Relaxed structures from a DFT study of MoN (P63mc)

They can include metastable forms and reference structures, such as a clean host or a free molecule. Learned potentials proposed many of the starting structures, and made any amorphous part.

A crystal (MoN), relaxed in rev-vdW-DF2:
{"group": "P6_3mc", "cell": {"a": 5.728, "c": 5.648}, "sites": [["Mo", "2a", 0, 0, 0.0141], ["Mo", "6c", 0.0227, 0.5114, 0.0076], ["N", "2b", "1/3", "2/3", 0.2796], ["N", "6c", 0.1666, 0.3332, 0.7522]]}

A crystal (MoN), relaxed in rev-vdW-DF2:
{"group": "P6_3/mmc", "cell": {"a": 2.849, "c": 5.677}, "sites": [["Mo", "2a", 0, 0, 0], ["N", "2d", "1/3", "2/3", 0.75]]}
